Relaxed surfaces of Na5Ag2Tl5 (R-3m)

Miller indices refer to the conventional cell with roughly a = 5.2 Å, c = 39.7 Å. A slab's termination, or an adsorbate's site, needn't be the most stable one. Unless it was free, the lattice is the bulk crystal's, which may come from another functional.

A (01-18) slab (16 Ag, 40 Na and 40 Tl atoms), relaxed in r2SCAN with the first 32 atoms held:
96
Lattice="10.3953 0 0 0 17.8044 0 0 0 28.1179" pbc="T T F"
Ag 0 6.384 12.129
Ag 5.198 6.384 12.129
Na 2.599 8.717 12.227
Na 7.796 8.717 12.227
Na 0 11.314 12.566
Na 5.198 11.314 12.566
Ag 2.599 13.647 12.665
Ag 7.796 13.647 12.665
Na 0 3.328 13.402
Na 5.198 3.328 13.402
Tl 2.599 5.571 13.418
Tl 7.796 5.571 13.418
Tl 2.599 1.233 13.522
Tl 7.796 1.233 13.522
Tl 0 8.498 14.059
Tl 5.198 8.498 14.059
Na 0 17.401 14.059
Na 5.198 17.401 14.059
Tl 2.599 15.763 14.596
Tl 7.796 15.763 14.596
Tl 2.599 11.426 14.7
Tl 7.796 11.426 14.7
Na 0 13.669 14.716
Na 5.198 13.669 14.716
Ag 2.599 3.349 15.453
Ag 7.796 3.349 15.453
Na 0 5.683 15.552
Na 5.198 5.683 15.552
Na 2.599 8.279 15.891
Na 7.796 8.279 15.891
Ag 0 10.613 15.989
Ag 5.198 10.613 15.989
Na 0 6.046 7.318
Na 0 1.728 7.501
Na 5.198 1.874 7.625
Tl 2.51 3.71 8.069
Tl 7.886 3.71 8.069
Na 2.961 15.161 8.195
Na 7.435 15.161 8.195
Na 0 10.966 8.285
Tl 0 14.034 8.689
Na 5.198 11.423 8.78
Tl 2.617 0.56 8.938
Tl 7.779 0.56 8.938
Ag 0 16.787 9.356
Ag 5.198 16.848 9.371
Ag 2.596 9.653 9.543
Ag 7.799 9.653 9.543
Tl 5.198 4.508 9.744
Na 2.657 6.501 9.797
Na 7.738 6.501 9.797
Tl 0 4.449 9.963
Tl 0 8.43 10.068
Tl 5.198 8.51 10.092
Tl 2.41 12.443 10.124
Tl 7.986 12.443 10.124
Tl 5.198 14.278 10.808
Tl 0 1.369 10.934
Tl 5.198 1.293 11.119
Na 2.657 3.247 11.186
Na 7.738 3.247 11.186
Na 2.755 16.494 11.429
Na 7.64 16.494 11.429
Tl 0 14.771 11.704
Tl 5.198 2.226 16.414
Na 2.442 0.503 16.688
Na 7.953 0.503 16.688
Na 2.541 13.75 16.932
Na 7.855 13.75 16.932
Tl 0 15.704 16.999
Tl 5.198 15.628 17.184
Tl 0 2.718 17.31
Tl 2.788 4.553 17.994
Tl 7.607 4.553 17.994
Tl 0 8.487 18.026
Tl 5.198 8.566 18.05
Tl 5.198 12.547 18.154
Na 2.54 10.496 18.321
Na 7.855 10.496 18.321
Tl 0 12.489 18.374
Ag 2.601 7.344 18.575
Ag 7.794 7.344 18.575
Ag 0 0.148 18.747
Ag 5.198 0.21 18.762
Tl 2.581 16.437 19.18
Tl 7.814 16.437 19.18
Na 0 5.573 19.338
Tl 5.198 2.963 19.429
Na 5.198 6.031 19.833
Na 2.237 1.835 19.923
Na 8.158 1.835 19.923
Tl 2.688 13.286 20.049
Tl 7.707 13.286 20.049
Na 0 15.123 20.493
Na 5.198 15.268 20.617
Na 5.198 10.951 20.8

A (01-18) slab (8 Ag, 20 Na and 20 Tl atoms), relaxed in r2SCAN with the first 19 atoms held:
48
Lattice="5.1976 0 0 0 17.8044 0 0 0 27.3803" pbc="T T F"
Na 2.599 14.349 11.172
Ag 0 16.682 11.27
Na 2.599 6.363 12.008
Tl 0 8.605 12.024
Tl 0 4.268 12.128
Na 2.599 2.631 12.665
Tl 2.599 11.533 12.665
Tl 0 0.994 13.202
Tl 0 14.461 13.306
Na 2.599 16.704 13.321
Ag 0 6.384 14.059
Na 2.599 8.717 14.157
Na 0 11.314 14.496
Ag 2.599 13.647 14.595
Na 0 3.328 15.332
Tl 2.599 5.571 15.348
Tl 2.599 1.233 15.452
Tl 0 8.498 15.989
Na 0 17.401 15.989
Na 2.599 14.198 7.332
Na 0 17.75 7.482
Ag 0 12.309 8.067
Ag 2.599 1.812 8.429
Na 0 5.172 8.368
Na 0 9.181 8.586
Tl 2.599 11.271 8.666
Tl 2.599 7.222 8.889
Tl 0 14.958 9.047
Tl 2.599 17.101 9.678
Tl 2.599 4.19 9.891
Na 0 1.83 10.12
Ag 2.599 9.322 10.842
Na 0 11.79 10.892
Na 0 13.785 16.56
Tl 2.599 11.714 16.862
Tl 2.599 15.654 16.856
Ag 2.599 3.475 17.416
Na 0 5.606 17.433
Na 2.599 8.548 17.639
Ag 0 10.622 17.89
Tl 0 2.401 18.371
Na 2.599 0.516 18.819
Tl 0 16.165 18.873
Tl 2.599 5.83 19.305
Tl 0 8.055 19.557
Tl 0 12.818 19.665
Na 2.599 14.611 20.032
Na 2.599 10.677 20.107

A (01-12) slab (6 Ag, 15 Na and 15 Tl atoms), relaxed in r2SCAN with the first 12 atoms held:
36
Lattice="5.1976 0 0 0 13.4877 0 0 0 27.552" pbc="T T F"
Na 2.599 9.563 11.798
Na 0 4.029 12.074
Tl 2.599 12.644 12.502
Tl 0 7.604 12.89
Ag 2.599 1.95 13.139
Tl 2.599 4.741 13.776
Na 0 11.485 13.776
Ag 2.599 7.532 14.413
Tl 0 1.878 14.662
Tl 2.599 10.325 15.05
Na 0 5.453 15.478
Na 2.599 13.406 15.753
Na 0 10.204 7.62
Na 2.599 4.608 7.691
Tl 0 0.823 8.311
Tl 2.599 8.404 8.455
Tl 0 6.358 8.665
Na 2.599 12.459 9.087
Ag 0 3.555 9.21
Tl 2.599 2.538 10.184
Ag 0 8.677 10.257
Tl 0 11.49 10.615
Na 2.599 6.176 10.878
Na 0 0.938 11.553
Na 0 8.544 15.999
Na 2.599 3.305 16.674
Tl 0 11.479 16.937
Ag 0 0.805 17.295
Tl 2.599 6.943 17.368
Ag 0 5.927 18.342
Na 2.599 10.51 18.465
Tl 0 3.124 18.887
Tl 2.599 1.078 19.097
Tl 0 8.658 19.24
Na 2.599 4.874 19.861
Na 0 12.766 19.932

A (10-14) slab (6 Ag, 15 Na and 15 Tl atoms), relaxed in r2SCAN with the first 15 atoms held:
36
Lattice="5.1976 0 0 0 14.4545 0 0 0 26.7004" pbc="T T F"
Na 0 13.596 11.1
Na 2.599 1.869 11.505
Tl 2.599 9.096 11.505
Na 0 4.596 11.909
Na 0 10.695 12.424
Ag 2.599 6.492 12.694
Tl 0 1.721 13.222
Tl 2.599 12.703 13.158
Tl 2.599 3.886 13.883
Tl 0 7.359 13.947
Ag 0 13.57 14.411
Na 2.599 9.366 14.68
Na 2.599 1.011 15.195
Na 0 3.738 15.6
Tl 0 10.965 15.6
Tl 0 7.136 7.677
Na 0 13.072 7.723
Na 2.599 3.142 7.93
Na 2.599 9.178 8.054
Ag 0 4.587 9.005
Tl 2.599 14.388 9.011
Tl 0 1.768 9.402
Tl 0 10.405 9.357
Tl 2.599 5.932 9.645
Ag 2.599 11.762 10.213
Na 0 7.497 10.797
Na 2.599 6.375 15.863
Ag 0 8.292 16.661
Na 2.599 12.474 16.783
Tl 0 14.404 17.258
Tl 2.599 3.852 17.636
Ag 2.599 1.003 18.08
Tl 2.599 8.713 18.055
Tl 0 5.927 18.265
Na 0 10.573 18.813
Na 0 2.57 19.165

A (0001) slab (4 Ag, 10 Na and 10 Tl atoms), relaxed in r2SCAN with the first 10 atoms held:
24
Lattice="5.1976 0 0 0 9.0026 0 0 0 27.9696" pbc="T T F"
Na 0 3.001 11.671
Na 2.599 7.502 11.671
Tl 0 0 13.138
Tl 2.599 4.501 13.138
Na 2.599 1.5 13.985
Na 0 6.002 13.985
Tl 0 3.001 14.832
Tl 2.599 7.502 14.832
Na 0 0 16.298
Na 2.599 4.501 16.298
Tl 0 0.721 7.681
Na 0 3.83 8.203
Na 2.599 7.387 8.43
Tl 2.599 1.693 9.495
Ag 2.599 4.586 10.192
Tl 0 6.071 10.316
Ag 0 8.954 10.354
Ag 0 3.05 17.616
Tl 0 5.933 17.653
Ag 2.599 7.417 17.778
Tl 2.599 1.308 18.475
Na 2.599 4.617 19.539
Na 0 8.173 19.767
Tl 0 2.28 20.288

A (11-26) slab (10 Ag, 25 Na and 25 Tl atoms), relaxed in r2SCAN with the first 22 atoms held:
60
Lattice="9.0026 0 0 3.0009 14.1396 0 0 0 26.5922" pbc="T T F"
Tl 9.003 11.106 11.191
Na 4.501 4.246 11.274
Na 6.002 12.47 11.73
Tl 7.502 5.661 11.833
Ag 1.5 5.911 11.932
Ag 9.003 13.77 12.244
Tl 3.001 14.02 12.342
Na 4.501 7.212 12.446
Na 3.001 1.295 12.902
Tl 10.503 8.575 12.985
Tl 6.002 2.293 13.296
Na 7.502 9.363 13.296
Tl 4.501 10.151 13.608
Na 9.003 3.291 13.691
Na 10.503 11.514 14.146
Tl 3.001 4.706 14.25
Ag 6.002 4.956 14.348
Ag 4.501 12.815 14.661
Tl 7.502 13.065 14.759
Na 9.003 6.256 14.863
Na 7.502 0.34 15.319
Tl 6.002 7.62 15.402
Na 3.138 1.743 7.399
Tl 8.96 1.586 7.637
Na 4.464 9.086 7.756
Tl 4.649 4.682 8.092
Ag 6.216 2.262 8.203
Na 7.989 4.919 8.281
Tl 10.46 10.484 8.272
Tl 4.074 12.57 8.342
Na 7.268 11.995 8.468
Na 10.251 13.586 9.42
Tl 2.782 6.896 9.459
Ag 5.845 6.809 9.702
Tl 1.703 3.739 9.842
Na 8.859 8.065 9.99
Ag 1.578 0.723 10.067
Tl 4.513 1.034 10.138
Tl 6.059 9.591 10.438
Na 7.79 2.466 10.706
Na 3.114 10.672 10.923
Na 2.888 8.054 15.669
Na 4.213 2.12 15.886
Tl 8.946 9.135 16.155
Tl 7.491 3.552 16.454
Ag 1.423 3.863 16.525
Na 6.145 10.661 16.602
Tl 1.298 0.848 16.75
Ag 9.16 11.917 16.891
Tl 3.219 11.83 17.134
Na 4.754 5.14 17.172
Na 7.737 6.731 18.124
Tl 1.928 6.156 18.25
Tl 4.544 8.242 18.32
Na 7.016 13.807 18.311
Ag 5.787 2.324 18.389
Tl 10.355 14.045 18.5
Na 10.54 9.64 18.836
Tl 3.044 3 18.955
Na 8.865 2.844 19.194

A (0 1 -1 11) slab (16 Ag, 40 Na and 40 Tl atoms), relaxed in r2SCAN with the first 42 atoms held:
96
Lattice="10.3953 0 0 2.5988 21.1026 0 0 0 26.0396" pbc="T T F"
Na 2.599 5.755 11.246
Na 7.796 5.755 11.246
Tl 5.198 11.561 11.309
Tl 10.395 11.561 11.309
Tl 5.198 19.263 11.345
Tl 10.395 19.263 11.345
Na 5.198 0.247 11.557
Na 10.395 0.247 11.557
Na 2.599 17.561 11.617
Na 7.796 17.561 11.617
Na 2.599 13.773 11.678
Na 7.796 13.773 11.678
Tl 2.599 2.46 11.926
Tl 7.796 2.46 11.926
Tl 5.198 15.86 11.89
Tl 10.395 15.86 11.89
Na 5.198 8.265 11.989
Na 10.395 8.265 11.989
Ag 2.599 10.554 12.454
Ag 7.796 10.554 12.454
Tl 5.198 5.25 13.02
Tl 10.395 5.25 13.02
Ag 5.198 21.048 13.586
Ag 10.395 21.048 13.586
Na 5.198 2.234 14.05
Na 10.395 2.234 14.05
Tl 2.599 8.04 14.114
Tl 7.796 8.04 14.114
Tl 2.599 15.742 14.15
Tl 7.796 15.742 14.15
Na 5.198 14.041 14.422
Na 10.395 14.041 14.422
Na 5.198 17.829 14.362
Na 10.395 17.829 14.362
Na 5.198 10.252 14.483
Na 10.395 10.252 14.483
Tl 2.599 12.339 14.695
Tl 7.796 12.339 14.695
Tl 2.599 20.042 14.73
Tl 7.796 20.042 14.73
Na 2.599 4.745 14.794
Na 7.796 4.745 14.794
Na 10.432 8.516 7.481
Tl 10.579 11.648 8.072
Na 3.355 12.172 8.348
Tl 5.209 2.387 8.366
Na 2.267 3.867 8.367
Na 8.159 3.873 8.372
Na 7.431 12.44 8.412
Na 5.24 8.831 8.451
Tl 10.406 1.505 8.621
Na 10.52 17.295 8.639
Na 2.883 0.131 8.656
Na 7.522 0.134 8.665
Ag 2.691 6.985 8.677
Ag 7.767 7.014 8.694
Na 5.028 17.265 8.667
Tl 5.226 5.57 8.826
Tl 2.535 15.283 8.906
Tl 7.789 15.621 9.04
Tl 7.794 19.059 9.041
Tl 2.593 19.46 9.046
Tl 10.42 6.03 9.404
Ag 10.309 14.057 9.616
Ag 5.208 14.085 9.723
Tl 2.206 9.552 9.797
Tl 8.239 9.623 9.751
Ag 10.396 3.404 10.798
Ag 5.198 3.383 10.977
Ag 10.395 7.116 15.062
Ag 5.197 7.096 15.242
Tl 2.991 0.948 16.243
Tl 7.354 0.877 16.288
Ag 2.589 17.517 16.316
Ag 7.883 17.545 16.424
Tl 5.173 4.47 16.636
Tl 5.203 12.142 16.993
Tl 10.397 12.543 16.999
Tl 10.403 15.981 17
Tl 5.262 16.319 17.133
Tl 10.367 4.93 17.213
Ag 7.826 3.485 17.345
Ag 2.507 3.515 17.362
Tl 5.187 8.995 17.418
Na 2.314 10.369 17.383
Na 8.071 10.366 17.374
Na 2.768 14.337 17.373
Na 7.672 14.307 17.4
Na 10.353 1.669 17.588
Na 10.76 19.162 17.628
Na 2.93 6.632 17.673
Na 7.434 6.627 17.668
Tl 10.383 8.112 17.674
Na 4.442 19.43 17.692
Tl 7.613 19.954 17.967
Na 5.16 1.984 18.559

A (10-17) slab (6 Ag, 15 Na and 15 Tl atoms), relaxed in r2SCAN with the first 17 atoms held:
36
Lattice="5.1976 0 0 -2.5988 16.8293 0 0 0 25.914" pbc="T T F"
Na 0 8.336 10.927
Ag 2.599 0.819 11.17
Na 2.599 5.592 11.198
Ag 2.599 10.366 11.227
Na 0 2.849 11.47
Tl 0 11.512 12.231
Na 2.599 13.637 12.454
Tl 0 5.867 12.9
Tl 2.599 8.127 13.014
Tl 0 15.412 12.957
Na 0 0.357 13.46
Tl 2.599 2.482 13.683
Na 2.599 11.146 14.444
Ag 0 3.629 14.687
Na 0 8.402 14.716
Ag 0 13.175 14.744
Na 2.599 5.658 14.987
Na 2.6 5.833 7.443
Na 0.001 1.559 8.246
Ag 0.001 7.634 8.185
Tl 2.6 8.825 8.712
Na 0.005 10.852 8.727
Tl -0.001 4.941 9.183
Tl 2.6 3.041 9.295
Tl 2.606 12.687 9.464
Na 0.003 14.664 9.541
Tl 2.6 16.178 10.526
Tl 2.598 14.331 15.596
Na -0.005 16.158 16.3
Tl -0.012 1.335 16.465
Tl 2.599 8.963 16.608
Tl -0.003 11.109 16.733
Na 2.591 3.123 17.192
Tl -0.005 5.121 17.239
Ag 2.595 6.328 17.742
Na -0.002 8.125 18.429

A (1 0 -1 10) slab (8 Ag, 20 Na and 20 Tl atoms), relaxed in r2SCAN with the first 18 atoms held:
48
Lattice="5.1976 0 0 0 19.951 0 0 0 26.4019" pbc="T T F"
Na 2.599 11.165 11.536
Na 2.599 3.025 11.718
Tl 0 9.034 11.691
Tl 0 13 11.718
Tl 0 16.967 11.744
Na 2.599 14.836 11.899
Na 0 0.372 12.468
Ag 2.599 18.272 12.531
Tl 2.599 5.84 13.058
Tl 0 3.595 13.344
Na 2.599 9.063 13.934
Ag 0 11.113 13.871
Na 0 14.55 14.502
Tl 2.599 0.401 14.711
Na 0 6.41 14.684
Tl 2.599 12.419 14.658
Tl 2.599 16.386 14.684
Na 0 18.221 14.866
Tl 0 14.487 7.037
Na 2.599 2.663 8.021
Na 0 7.719 8.22
Ag 0 4.575 8.529
Tl 2.599 9.573 8.719
Na 0 18.983 8.733
Tl 2.599 5.826 8.829
Na 0 11.433 8.78
Tl 2.599 13.356 8.905
Na 2.599 16.745 9.272
Ag 0 15.016 9.774
Tl 0 2.119 9.951
Tl 2.599 0.102 10.218
Ag 2.599 7.821 11.019
Na 0 5.844 11.111
Na 2.599 3.591 15.291
Ag 0 1.614 15.383
Tl 0 9.333 16.184
Tl 2.599 7.316 16.451
Ag 2.599 14.37 16.628
Na 0 12.641 17.13
Tl 0 16.03 17.497
Tl 0 3.609 17.573
Na 2.599 17.953 17.622
Na 2.599 10.403 17.669
Tl 0 19.813 17.683
Ag 2.599 4.86 17.873
Na 2.599 1.716 18.182
Na 0 6.772 18.381
Tl 2.599 14.899 19.365
